Relaxed structures: Zn3Ta on amorphous Al2O3

The learned potential PET-MAD made the oxide and the electrode by melting and quenching. DFT then relaxed the atoms toward forces of 0.1 eV/Å.

A periodic stack of oxide and electrode (Al58O87Ta19Zn57), relaxed in r2SCAN:
221
Lattice="10.5 0 0 0 10.5 0 0 0 28.4697" pbc="T T T"
O 9.018 2.424 0.099
O 0.904 6.76 0.235
Al 1.708 3.074 0.288
O 9.136 5.828 0.352
O 6.52 6.733 0.418
O 8.917 8.365 0.365
Al 8.537 10.183 0.436
O 4.461 10.263 0.386
O 3.506 2.614 0.494
Al 4.822 1.398 0.601
O 0.329 4.059 0.936
Al 5.181 5.792 1.047
O 1.879 9.49 1.002
O 1.145 1.559 1.318
O 3.567 6.402 1.341
Al 7.511 7.843 1.297
O 7.024 9.465 1.466
Al 0.047 5.684 1.57
O 8.649 0.679 1.945
Al 9.181 2.381 1.87
O 5.905 1.511 1.99
O 7.879 3.531 2.403
O 5.861 5.097 2.47
Al 6.983 0.178 2.732
Al 2.091 9.591 2.717
O 1.21 6.297 2.796
Al 2.893 6.591 2.942
O 7.483 7.118 2.91
Al 7.746 5.245 3.035
Al 1.099 1.402 3.098
Al 6.478 2.705 3.156
O 9.497 5.579 3.162
O 10.284 2.601 3.263
O 2.79 0.598 3.358
O 0.491 10.158 3.388
O 2.833 8.239 3.618
O 3.436 5.287 3.965
O 6.157 9.536 4.026
O 7.272 1.401 4.099
O 5.172 3.251 4.195
Al 5.254 5.048 4.154
Al 0.209 6.254 4.274
Al 6.685 7.844 4.297
O 7.131 4.853 4.662
O 5.359 6.759 4.772
O 1.471 2.069 4.943
Al 0.103 3.182 4.915
Al 0.155 9.609 5.035
Al 2.695 0.85 5.134
O 0.504 7.826 5.066
O 0.884 4.821 5.194
Al 2.5 8.316 5.456
Al 2.672 5.026 5.58
Al 5.412 10.167 5.569
O 4.339 1.104 5.721
O 1.799 9.927 5.737
Al 7.891 1.459 5.758
O 9.093 2.902 5.779
O 7.622 7.932 5.766
O 9.271 10.392 5.794
Al 4.981 2.782 5.91
O 4.257 8.886 5.991
Al 7.805 4.152 6.174
O 2.929 6.718 6.167
O 3.817 3.995 6.341
O 6.682 2.77 6.428
Al 4.673 7.199 6.38
O 6.856 0.091 6.506
Al 8.125 9.369 6.7
O 8.278 5.431 7.172
Al 7.521 6.943 7.419
O 5.765 6.841 7.626
O 8.308 8.396 8.111
Zn 4.38 6.561 9.43
Zn 4.768 4.01 9.669
Zn 3.466 8.901 9.679
Zn 0.096 1.058 9.76
Zn 5.554 1.654 9.789
Zn 1.031 9.157 9.816
Zn 8.971 9.361 9.871
Zn 2.531 0.772 10.027
Zn 8.231 1.388 10.166
Zn 9.714 3.6 10.228
Zn 7.156 3.707 10.165
Zn 1.655 3.154 10.385
Zn 1.911 6.806 10.529
Zn 6.673 9.979 10.639
Zn 6.033 5.734 11.047
Zn 10.07 7.279 10.968
Zn 3.208 4.886 11.315
Zn 5.085 8.102 11.382
Zn 3.802 2.442 11.491
Zn 7.724 7.95 11.579
Zn 4.416 10.466 11.551
Zn 8.441 5.541 11.746
Zn 2.416 8.861 12.126
Zn 10.41 9.89 12.067
Zn 6.458 1.717 12.177
Zn 0.371 2.081 12.224
Zn 8.423 3.068 12.312
Ta 0.576 4.981 12.361
Zn 2.958 6.526 13.23
Ta 5.318 4.132 13.302
Zn 1.976 0.481 13.461
Zn 8.958 0.934 13.532
Ta 6.021 6.822 13.5
Zn 0.434 7.655 13.48
Ta 2.625 3.623 13.807
Ta 4.507 1.343 13.95
Zn 6.701 10.267 13.964
Zn 8.885 9.041 14.076
Zn 9.067 4.357 14.174
Ta 4.309 8.947 14.178
Zn 8.739 6.666 14.454
Ta 0.383 2.467 14.926
Ta 7.091 2.505 14.962
Ta 0.934 5.528 15.138
Zn 6.882 5.22 15.51
Ta 4.144 5.91 15.523
Zn 2.022 8.166 15.458
Zn 0.386 10.194 15.509
Zn 4.457 3.183 15.826
Ta 6.734 8.158 15.753
Ta 2.768 0.896 16.006
Ta 8.359 0.261 16.246
Ta 5.626 0.473 16.431
Ta 9.801 7.955 16.619
Ta 9.038 3.568 16.749
Ta 1.909 3.619 16.929
Zn 4.196 8.401 16.946
Zn 0.165 1.543 17.39
Zn 2.244 6.579 17.479
Ta 6.522 3.478 17.578
Zn 8.104 6.094 17.779
Zn 5.742 6.539 17.801
Zn 1.698 9.167 17.849
Zn 0.058 5.458 17.927
Zn 4.171 4.725 18.048
Ta 7.43 8.993 18.116
Zn 4.067 2.264 18.191
Zn 3.955 10.23 18.539
Zn 8.409 1.599 18.623
Zn 9.904 10.058 18.562
Zn 1.938 1.125 18.92
Zn 6.083 1.042 19.091
Zn 9.995 7.603 19.155
Zn 8.513 4.065 19.399
Zn 2.088 4.64 19.443
Zn 0.249 2.971 19.539
O 2.529 5.813 21.015
O 5.895 1.359 21.081
O 10.106 7.359 21.098
O 8.243 4.34 21.363
O 5.354 4.251 21.59
Al 1.081 6.595 21.745
O 7.112 6.853 21.748
Al 9.858 3.827 21.935
Al 6.801 0.204 22.046
Al 6.892 5.146 22.042
Al 3.905 5.264 21.99
O 7.659 9.206 21.995
Al 8.684 7.757 22.059
Al 5.877 2.625 22.287
O 0.431 5.17 22.638
Al 6.022 8.076 22.597
O 4.464 6.881 22.704
O 5.34 9.77 22.788
O 1.656 7.674 23.045
O 7.298 1.567 23.111
O 3.102 4.38 23.342
O 9.56 3.145 23.494
O 4.799 2.115 23.633
O 6.591 4.76 23.727
O 9.303 7.526 23.735
Al 4.538 0.272 23.971
Al 1.43 4.762 24.041
Al 3.137 7.153 24.014
O 6.64 7.682 24.195
Al 8.453 2.186 24.34
Al 3.202 2.768 24.338
O 2.892 0.826 24.409
Al 0.407 7.591 24.586
Al 6.076 6.068 24.702
O 1.533 3.182 24.797
O 3.449 8.752 24.935
O 1.671 6.279 24.967
O 0.6 9.369 25.106
Al 8.198 7.646 25.197
O 4.426 6.399 25.264
O 9.722 1.345 25.411
Al 2.217 10.008 25.357
O 5.499 0.398 25.469
O 8.177 9.416 25.65
Al 5.58 2.153 25.727
O 7.308 2.443 25.704
O 4.119 3.142 25.849
Al 0.327 2.688 25.975
O 7.262 6.273 26.049
Al 9.742 10.182 26.015
O 9.796 7.388 26.18
Al 4.417 7.862 26.214
O 10.071 4.122 26.509
Al 6.66 9.955 26.454
O 5.793 8.563 26.862
O 2.292 10.219 27.087
O 1.222 2.053 27.366
O 5.613 2.268 27.644
Al 7.492 2.318 27.56
Al 4.075 3.635 27.567
Al 6.816 5.586 27.556
O 3.282 7.686 27.555
O 7.456 0.465 27.676
O 7.582 4.099 27.775
O 10.061 10.318 27.776
O 2.525 4.563 27.868
O 5.111 5.026 27.927
Al 9.888 7.208 27.908
Al 9.377 4.151 28.075
Al 1.118 0.474 28.315
Al 2.512 6.261 28.275
Al 3.19 9.312 28.309

A periodic stack of oxide and electrode (Al58O87Ta19Zn57), relaxed in r2SCAN:
221
Lattice="10.5 0 0 0 10.5 0 0 0 27.8879" pbc="T T T"
O 7.564 2.688 0.248
O 2.776 1.912 0.275
O 7.184 7.738 0.568
Al 8.708 1.447 0.819
Al 2.549 8.144 0.775
O 2.579 9.958 0.761
Al 0.724 10.146 0.987
O 5.549 3.845 1.111
O 4.479 8.286 1.08
O 0.752 3.345 1.231
Al 7.371 4.352 1.18
Al 1.865 4.821 1.285
O 2.686 6.505 1.472
Al 2.857 0.961 1.735
O 0.879 8.43 1.659
O 0.279 5.56 1.936
Al 7.496 7.436 2.33
O 9.105 0.847 2.369
O 8.432 3.731 2.446
O 7.097 5.734 2.359
O 1.262 0.667 2.476
Al 10.155 3.981 2.466
Al 4.614 3.425 2.569
O 3.127 4.408 2.649
Al 0.306 7.138 2.685
O 4.148 1.669 2.765
Al 4.777 8.574 2.815
Al 3.099 6.115 3.138
O 9.099 7.55 3.095
O 6.516 8.718 3.131
Al 10.39 1.195 3.471
O 4.509 7.002 3.617
O 0.096 2.95 3.85
O 5.739 3.793 3.929
Al 7.567 4.627 3.936
O 1.621 6.742 3.869
O 3.949 9.755 3.882
O 9.361 5.31 4.442
Al 4.313 1.024 4.515
O 6.25 0.682 4.794
Al 6.69 9.433 4.819
O 7.101 6.234 4.919
Al 8.771 6.988 4.864
O 10.161 0.312 5.007
O 3.346 2.743 5.031
O 8.133 3.329 5.183
Al 5.41 6.698 5.197
Al 10.007 3.874 5.302
O 8.204 8.757 5.362
Al 4.749 3.783 5.468
Al 1.435 6.702 5.651
O 10.329 7.54 5.683
O 5.431 8.436 5.677
Al 3.755 9.133 5.695
Al 7.094 2.02 5.767
O 4.453 5.421 5.832
O 1.212 4.882 5.868
Al 9.834 9.234 5.876
O 2.6 7.938 6.072
O 3.889 0.352 6.187
Al 2.013 3.297 6.254
O 0.299 2.63 6.45
O 5.581 2.606 6.503
Al 9.898 1.135 6.663
O 8.173 1.343 6.963
O 10.165 10.052 7.374
Al 4.352 1.557 7.581
O 3.033 2.825 7.584
Zn 7.228 1.096 8.713
Zn 9.405 9.454 9.143
Zn 8.194 7.247 9.194
Zn 0.244 6.989 9.34
Zn 5.987 3.293 9.357
Zn 2.488 0.488 9.45
Zn 4.187 9.171 9.484
Zn 3.175 3.13 9.608
Zn 9.369 4.88 9.565
Zn 5.53 7.169 9.568
Zn 6.756 9.292 9.575
Zn 1.556 5.043 9.97
Zn 7.023 5.317 10.148
Zn 2.908 7.128 10.134
Ta 5.074 1.024 10.333
Zn 1.29 8.994 10.299
Zn 4.446 5.186 10.417
Zn 0.112 0.675 10.543
Zn 8.07 3.041 10.903
Zn 0.228 3.098 10.91
Zn 7.992 0.384 11.045
Zn 9.701 8.206 11.432
Zn 2.357 1.833 11.502
Zn 7.208 7.503 11.685
Zn 3.115 9.853 11.795
Zn 4.98 3.283 11.875
Zn 10.346 5.392 11.905
Zn 4.297 7.168 12.391
Ta 5.71 9.711 12.441
Ta 2.656 4.73 12.488
Zn 7.355 5.006 12.642
Ta 1.507 7.293 12.761
Zn 9.508 1.385 12.898
Ta 6.845 1.773 13.217
Ta 0.8 9.861 13.22
Ta 8.294 9.464 13.446
Zn 1.159 2.579 13.547
Ta 4 1.363 13.62
Zn 9.287 3.731 13.613
Zn 5.197 4.711 13.915
Ta 9.189 6.819 13.885
Ta 6.271 7.339 14.228
Ta 3.451 9.265 14.437
Zn 0.806 5.193 14.686
Ta 3.229 6.467 14.84
Ta 3.033 3.608 15.237
Ta 6.304 10.453 15.173
Zn 1.639 0.849 15.344
Zn 9.571 0.061 15.421
Ta 7.655 4.947 15.382
Zn 5.626 2.773 15.507
Ta 0.785 8.23 15.47
Zn 8.15 2.206 15.839
Ta 8.078 8.169 16.07
Zn 5.243 8.324 16.338
Zn 3.917 0.937 16.39
Zn 10.137 3.657 16.61
Ta 5.047 5.476 16.604
Zn 9.844 6.113 16.683
Ta 2.204 5.248 17.229
Zn 3.146 7.821 17.356
Zn 7.88 0.174 17.504
Zn 10.162 1.303 17.507
Zn 1.74 2.496 17.499
Zn 1.891 10.076 17.546
Zn 6.825 3.598 17.718
Zn 10.001 9.326 17.726
Zn 4.116 3.239 17.779
Zn 7.459 6.132 17.865
Zn 5.84 1.366 18.033
Zn 0.893 7.306 18.25
Zn 4.497 9.827 18.313
Zn 5.458 7.521 18.616
Zn 7.845 8.467 18.871
Zn 0.604 4.479 19.151
Zn 4.966 5.127 19.224
Al 3.951 0.678 20.637
O 5.188 2.073 20.793
O 8.261 8.741 20.824
O 8.118 1.201 20.924
O 0.092 3.642 20.972
O 2.753 9.997 21.061
O 2.791 2.24 21.24
O 5.169 4.729 21.156
O 0.043 0.931 21.312
Al 9.465 2.328 21.388
Al 9.155 10.174 21.439
Al 6.47 1.186 21.576
Al 4.216 3.291 21.648
O 5.365 10.281 21.6
Al 1.596 3.37 21.887
Al 7.827 7.45 21.898
Al 1.299 10.316 21.853
O 6.001 7.456 21.978
O 7.761 5.602 22.221
O 0.061 9.075 22.159
O 2.792 4.624 22.257
Al 5.957 5.719 22.297
Al 5.128 8.885 22.581
O 8.938 2.896 23.029
O 6.665 1.806 23.195
O 8.707 10.42 23.173
Al 8.676 4.621 23.435
O 4.484 3.184 23.48
O 8.464 7.767 23.497
O 1.597 0.23 23.613
O 1.158 3.032 23.627
O 3.721 8.811 23.707
Al 3.691 4.728 23.762
Al 9.755 9.007 23.782
O 5.242 5.648 23.953
Al 8.254 1.406 24.064
O 6.096 9.204 24.064
O 10.093 5.237 24.302
Al 2.225 9.327 24.478
Al 0.946 1.552 24.564
Al 5.614 2.258 24.573
O 0.74 8.417 24.741
Al 0.993 4.341 24.822
Al 7.428 8.379 24.808
O 7.767 4.686 24.981
O 2.567 5.2 25.04
O 4.524 0.979 25.119
O 9.82 1.159 25.141
Al 4.677 9.692 25.089
O 7.105 1.389 25.506
O 8.796 9.226 25.499
Al 6.121 5.373 25.558
O 7.017 7.031 25.9
O 1.927 1.894 25.955
O 5.551 3.652 25.986
O 3.054 9.792 25.971
Al 9.243 4.927 26.077
O 0.131 3.821 26.323
Al 0.521 7.898 26.427
Al 9.517 0.046 26.561
O 9.76 6.677 26.631
O 5.726 9.277 26.557
Al 3.392 1.021 26.651
Al 3.056 5.839 26.7
Al 6.56 0.349 26.837
O 4.793 6.333 26.763
O 2.115 7.354 27.017
Al 8.148 6.899 27.273
O 0.163 9.373 27.294
O 5.19 1.236 27.546
Al 1.216 2.714 27.497
Al 5.856 2.856 27.563
O 2.412 4.487 27.555
O 8.031 5.166 27.574
Al 5.534 7.819 27.591
O 8.072 0.119 27.676
O 10.366 1.227 27.87

A periodic stack of oxide and electrode (Al58O87Ta19Zn57), relaxed in r2SCAN:
221
Lattice="10.5 0 0 0 10.5 0 0 0 28.467" pbc="T T T"
O 8.392 8.266 0.081
O 0.661 0.602 0.277
O 6.134 10.436 0.317
O 5.797 7.299 0.431
O 8.319 1.798 0.506
Al 6.513 5.729 0.556
Al 9.493 7.02 0.721
Al 6.706 8.759 0.652
Al 9.849 1.315 1.184
Al 3.447 5.86 1.192
Al 2.174 1.243 1.254
O 5.017 4.857 1.29
Al 2.018 8.565 1.437
O 8.067 6.148 1.539
Al 7.143 0.791 1.713
O 0.501 7.513 1.692
O 3.157 2.582 1.963
O 6.053 2.055 2.201
O 3.244 7.44 2.185
O 2.343 10.176 2.203
Al 4.827 3.243 2.251
O 2.193 5.036 2.26
O 6.976 9.437 2.333
O 0.65 1.942 2.361
O 8.928 0.65 2.583
Al 1.092 6.259 2.924
Al 8.309 5.824 3.207
O 10.053 5.494 3.281
Al 2.418 3.419 3.39
Al 10.205 1.123 3.696
O 4.164 3.97 3.787
O 7.919 4.249 3.902
Al 6.874 8.729 3.915
Al 2.388 0.032 3.952
Al 3.612 7.55 4.033
O 8.09 7.324 4.143
O 5.483 7.666 4.195
O 1.745 7.132 4.309
O 2.728 1.707 4.393
Al 9.914 4.188 4.498
O 0.67 10.328 4.473
O 3.394 9.265 4.626
O 1.248 4.107 4.664
O 9.821 2.411 4.781
O 6.886 9.967 5.249
Al 4.394 4.586 5.406
O 3.882 6.306 5.422
O 5.457 2.185 5.594
Al 7.467 4.113 5.632
Al 8.669 6.957 5.828
Al 3.758 1.91 5.875
O 6.031 5.116 5.916
O 8.988 5.184 5.876
Al 5.533 6.94 5.898
Al 1.286 7.165 6.048
O 10.105 7.918 6.01
Al 6.739 1.173 6.146
Al 0.274 9.6 6.112
O 7.909 2.544 6.415
O 3.282 3.587 6.387
Al 1.581 4.134 6.471
Al 3.457 9.396 6.458
Al 9.652 2.019 6.55
O 7.19 7.523 6.614
O 1.807 8.77 6.668
O 9.801 0.329 6.762
O 3.473 0.539 6.836
O 4.902 8.438 6.833
Al 6.538 9.166 6.91
O 1.367 5.76 6.996
O 0.371 3.084 7.208
O 6.795 0.211 7.629
Zn 10.431 3.541 9.15
Zn 0.69 5.937 9.418
Zn 7.145 0.724 9.522
Zn 8.592 5.177 9.64
Zn 4.055 3.297 9.859
Zn 6.513 3.199 9.976
Zn 5.319 5.456 10.142
Zn 7.119 7.267 10.361
Zn 4.784 0.967 10.458
Zn 3.075 6.386 10.617
Zn 8.744 2.275 10.68
Zn 0.756 1.978 10.831
Zn 1.17 8.009 10.759
Zn 3.565 8.847 10.88
Zn 6.122 9.389 10.854
Zn 2.005 4.157 10.957
Zn 9.338 9.596 11.138
Zn 9.425 6.967 11.256
Zn 1.66 10.24 11.506
Zn 10 4.24 11.721
Zn 3.06 1.977 11.964
Ta 7.287 5.067 11.993
Zn 7.644 0.584 12.278
Ta 5.122 7.232 12.331
Zn 4.409 4.413 12.382
Zn 5.938 2.401 12.57
Zn 1.37 6.099 12.584
Zn 10.253 0.982 12.803
Ta 4.613 10.31 13.014
Ta 7.614 8.335 13.071
Ta 0.029 8.436 13.401
Ta 1.274 3.354 13.683
Ta 8.654 2.959 13.8
Ta 9.27 5.862 13.763
Zn 1.925 0.284 13.963
Ta 2.854 8.229 14.038
Zn 3.409 5.471 14.297
Ta 6.315 5.932 14.379
Ta 6.44 0.648 14.73
Ta 3.733 2.215 14.651
Zn 9.105 10.444 14.739
Zn 6.23 3.325 14.895
Zn 5.549 8.486 14.919
Ta 0.982 6.454 15.31
Ta 8.509 7.871 15.622
Zn 10.244 4.064 15.739
Ta 0.697 1.605 15.945
Ta 3.674 10.19 15.992
Ta 0.919 9.159 16.113
Zn 2.266 4.08 16.15
Zn 8.055 5.035 16.204
Ta 8.254 2.167 16.339
Zn 4.795 4.612 16.46
Ta 3.343 7.048 16.574
Zn 5.533 1.975 17.029
Zn 6.214 6.842 17.015
Zn 6.494 9.842 17.08
Zn 9.094 10.225 17.257
Zn 3.141 2.09 17.426
Zn 10.005 6.828 17.623
Zn 1.508 5.469 18.096
Zn 6.896 3.778 18.233
Zn 9.704 4.268 18.228
Zn 1.473 0.473 18.313
Zn 2.586 8.847 18.39
Zn 5.025 8.356 18.488
Zn 4.452 0.293 18.627
Zn 7.283 1.157 18.748
Zn 9.744 1.764 18.685
Zn 7.969 6.03 18.715
Zn 7.885 8.493 18.687
Zn 1.355 3.049 18.755
Zn 3.773 4.1 18.776
Zn 0.013 8.925 18.957
Zn 3.388 6.492 19.424
Zn 5.76 5.414 19.74
Al 8.413 9.565 20.979
O 10.335 8.669 21.14
O 9.473 0.465 21.421
Al 8.166 1.787 21.38
O 2.942 6.525 21.458
O 7.109 0.249 21.568
O 4.577 1.113 21.725
O 6.832 3.082 21.658
O 6.553 5.749 21.656
O 2.434 9.713 21.656
O 3.664 3.662 21.833
O 5.087 8.565 21.817
O 1.283 1.497 21.867
Al 0.56 10.201 21.869
O 9.356 5.721 21.986
Al 3.278 8.175 22.025
Al 5.142 2.814 22.114
O 9.2 3.084 22.125
Al 9.611 7.428 22.149
Al 2.891 0.886 22.156
Al 7.918 4.57 22.175
O 7.986 8.22 22.177
Al 6.413 7.379 22.252
Al 5.607 10.25 22.261
Al 2.744 5.006 22.443
Al 0.365 2.805 22.651
O 1.051 4.46 22.907
O 0.651 9.817 23.639
Al 10.111 5.424 23.717
O 0.05 7.189 23.676
O 2.997 7.867 23.745
O 2.932 0.977 23.939
O 5.271 2.694 23.91
O 8.103 5.04 23.973
O 5.97 7.22 23.987
O 5.411 10.288 24.007
O 3.571 5.241 24.052
O 0.34 2.188 24.329
Al 1.321 8.23 24.511
Al 4.271 6.805 24.626
Al 1.361 0.572 24.697
Al 4.489 1.272 24.781
Al 4.58 4.008 24.911
Al 7.004 6.051 24.936
O 10.377 4.904 25.472
O 5.551 5.297 25.569
Al 5.482 9.331 25.558
O 3.741 2.744 25.811
O 1.921 9.481 25.764
Al 0.137 3.07 25.877
O 1.668 6.953 25.905
O 4.335 7.961 26.026
O 8.22 6.65 26.118
O 7.009 9.092 26.246
O 4.702 0.268 26.275
O 1.203 1.308 26.383
O 9.081 3.24 26.743
Al 8.486 8.409 26.72
O 9.983 9.255 26.67
Al 8.981 5.133 26.802
Al 2.772 7.945 26.891
Al 2.546 2.361 26.984
O 1.475 3.778 27.037
Al 1.274 5.605 27.018
Al 0.918 10.066 27.221
O 6.052 2.397 27.463
Al 5.105 1.017 27.809
Al 7.637 2.917 27.761
O 7.504 4.722 27.933
O 10.184 5.927 27.939
O 2.704 6.259 28.079
O 2.099 8.94 28.206
O 3.304 1.383 28.256

A periodic stack of oxide and electrode (Al58O87Ta19Zn57), relaxed in r2SCAN:
221
Lattice="10.5 0 0 0 10.5 0 0 0 27.5463" pbc="T T T"
O 7.661 2.975 0.097
O 8.556 5.594 0.058
O 7.915 0.239 0.26
Al 4.548 5.018 0.437
O 5.003 3.236 0.607
O 5.561 6.393 0.688
Al 7.327 6.845 0.659
O 2.841 5.108 0.935
O 4.189 0.612 1.1
O 3.396 8.389 1.107
Al 1.727 7.448 1.216
O 0.297 6.179 1.307
Al 2.52 10.013 1.322
Al 0.424 1.93 1.394
Al 6.574 3.099 1.536
O 6.725 8.414 1.547
O 1.016 8.995 1.844
Al 8.176 0.54 1.941
O 1.22 3.361 1.891
Al 4.996 7.96 1.887
O 1.787 0.97 2.063
O 6.65 1.441 2.342
O 8.088 6.579 2.323
O 9.501 1.66 2.422
Al 1.764 4.975 2.496
O 6.423 4.401 2.624
O 8.887 9.64 2.639
Al 5.04 0.685 2.651
Al 9.754 6.188 2.781
O 2.235 6.697 2.796
Al 7.871 8.268 2.965
O 4.988 9.497 3.094
Al 2.396 2.369 3.151
O 4.881 6.917 3.397
O 2.94 4.054 3.523
Al 0.184 9.088 3.511
O 4.021 1.652 3.716
O 0.248 5.11 3.73
Al 6.14 5.63 3.843
O 9.608 7.631 3.893
Al 10.001 1.494 4.128
Al 3.016 7.332 4.272
O 1.146 2.054 4.393
O 1.764 8.722 4.389
O 7.117 8.324 4.588
O 10.156 10.349 4.741
Al 5.488 9.09 4.777
O 8.703 2.153 5.102
Al 3.529 4.513 5.125
O 7.518 5.775 5.118
O 5.206 4.922 5.189
O 5.814 0.281 5.353
O 2.431 5.911 5.372
Al 4.429 1.653 5.543
Al 0.694 5.302 5.455
Al 8.562 7.28 5.478
O 3.947 8.476 5.488
Al 7.199 1.356 5.897
Al 2.417 9.467 5.879
O 5.994 2.631 6.045
O 3.266 3.042 6.037
O 2.913 0.649 6.077
Al 1.696 2.15 6.123
O 10.133 6.45 6.24
O 0.547 3.743 6.283
Al 6.642 4.422 6.262
Al 9.536 2.819 6.641
Al 9.863 10.243 6.554
O 9.028 8.6 6.668
O 0.229 1.401 6.986
O 0.98 9.187 6.951
O 8.28 0.686 7.117
O 8.169 3.811 7.101
Al 10.46 7.754 7.432
Zn 5.605 5.848 8.381
Zn 7.617 4.341 8.947
Zn 7.653 0.882 9.039
Zn 3.428 5.112 9.163
Zn 6.01 8.998 9.238
Zn 0.796 1.381 9.335
Zn 7.594 6.808 9.467
Zn 2 7.138 9.554
Zn 3.417 9.366 9.645
Zn 0.708 4.831 9.707
Zn 8.607 9.057 9.81
Zn 5.057 0.875 9.856
Zn 10.127 7.181 9.912
Zn 2.383 3.091 9.96
Zn 9.216 2.875 10.162
Zn 4.436 7.144 10.349
Zn 0.84 9.475 10.272
Zn 6.826 2.64 10.794
Zn 9.63 0.582 10.916
Zn 8.88 5.231 11.091
Zn 4.44 2.955 11.21
Zn 5.897 5.24 11.171
Zn 7.114 10.426 11.314
Ta 2.675 0.83 11.393
Zn 6.695 7.884 11.542
Zn 3.114 5.106 11.81
Zn 4.817 9.467 11.824
Zn 0.678 6.149 11.963
Ta 2.359 8.243 12.132
Ta 0.533 3.184 12.152
Ta 9.349 8.572 12.613
Zn 5.447 1.269 13.037
Zn 8.084 3.595 13.016
Zn 8.534 1.008 13.089
Zn 7.329 6.282 13.195
Ta 0.695 0.228 13.264
Ta 4.6 6.942 13.411
Ta 2.69 2.486 13.669
Ta 5.276 4.146 13.713
Zn 9.663 5.485 13.745
Ta 6.812 9.332 13.908
Ta 3.425 10.035 13.975
Ta 1.965 5.213 14.209
Ta 0.826 7.94 14.412
Ta 10.179 2.742 14.669
Ta 7.361 2.082 15.245
Zn 8.554 7.431 15.191
Ta 9.321 10.117 15.304
Ta 4.578 1.955 15.541
Ta 7.279 4.885 15.494
Zn 3.243 7.669 15.571
Zn 5.871 7.532 15.784
Ta 1.606 0.515 15.888
Ta 4.189 5.056 16.007
Zn 10.168 5.262 16.142
Zn 1.826 3.456 16.299
Zn 6.519 10.169 16.416
Zn 4.073 9.909 16.648
Zn 1.816 6.168 16.995
Zn 10.305 7.797 17.037
Zn 8.67 3.51 17.276
Zn 0.008 2.006 17.379
Zn 6.124 3.363 17.408
Zn 8.219 1.045 17.671
Zn 2.023 8.744 17.665
Zn 6.094 5.849 17.801
Zn 3.628 3.078 17.908
Zn 8.15 8.741 17.869
Zn 8.561 6.099 17.979
Zn 4.022 7.1 18.065
Zn 10.377 10.149 18.134
Zn 5.289 1.13 18.181
Zn 2.558 0.791 18.427
Zn 4.542 9.371 19.118
Zn 6.326 7.693 19.451
Zn 6.917 10.295 19.552
O 9.371 5.704 19.834
O 10.338 0.175 20.402
O 2.641 0.337 20.545
Al 10.202 6.986 20.755
Al 8.939 4.432 20.941
O 7.649 1.359 20.973
O 1.196 8.048 20.955
Al 1.22 9.833 20.989
Al 9.376 1.339 21.238
O 10.064 3.062 21.253
O 7.244 4.093 21.283
O 4.81 2.706 21.432
Al 3.39 1.596 21.483
O 0.803 5.708 21.64
O 9.044 7.935 21.609
Al 6.547 2.511 21.681
O 6.241 7.04 21.732
O 2.454 3.091 21.89
Al 0.942 3.948 22.041
Al 2.015 6.975 22.238
O 3.352 5.709 22.347
Al 4.008 4.039 22.441
Al 7.564 8.147 22.444
Al 7.146 5.553 22.522
O 3.484 8.142 22.47
O 8.929 5.277 22.555
Al 4.732 6.833 22.793
O 1.411 10.13 22.784
O 3.877 0.716 23.045
O 9.331 0.865 23.033
O 5.574 4.934 23.067
O 6.987 9.61 23.077
Al 3.082 9.644 23.256
O 6.458 1.876 23.436
Al 7.656 0.542 23.7
O 0.582 4.269 23.732
Al 10.16 5.862 23.751
O 7.57 6.938 23.788
Al 0.273 0.381 23.915
O 0.986 7.195 23.856
O 4.138 3.379 24.143
Al 4.804 1.756 24.183
O 4.995 6.77 24.603
O 0.859 1.803 24.85
Al 4.955 4.901 24.887
O 2.957 9.083 24.923
Al 0.107 3.431 25.18
Al 6.684 6.909 25.282
Al 1.314 8.29 25.32
O 0.419 9.86 25.341
O 9.508 5.663 25.369
O 7.855 0.388 25.455
O 8.937 3.007 25.562
O 6.595 5.079 25.693
O 4.486 1.117 25.813
Al 3.923 9.86 26.21
O 3.878 4.774 26.309
Al 1.211 0.896 26.368
Al 8.09 4.386 26.391
O 5.478 9.271 26.451
O 0.731 4.388 26.582
O 7.54 7.814 26.575
Al 8.521 1.599 26.716
Al 7.15 9.601 26.657
O 1.092 7.336 26.815
O 2.441 2.37 27.04
Al 10.306 5.963 27.023
Al 2.355 4.135 27.076
O 2.38 10.268 27.081
O 10.319 1.441 27.352
Al 4.093 1.874 27.415
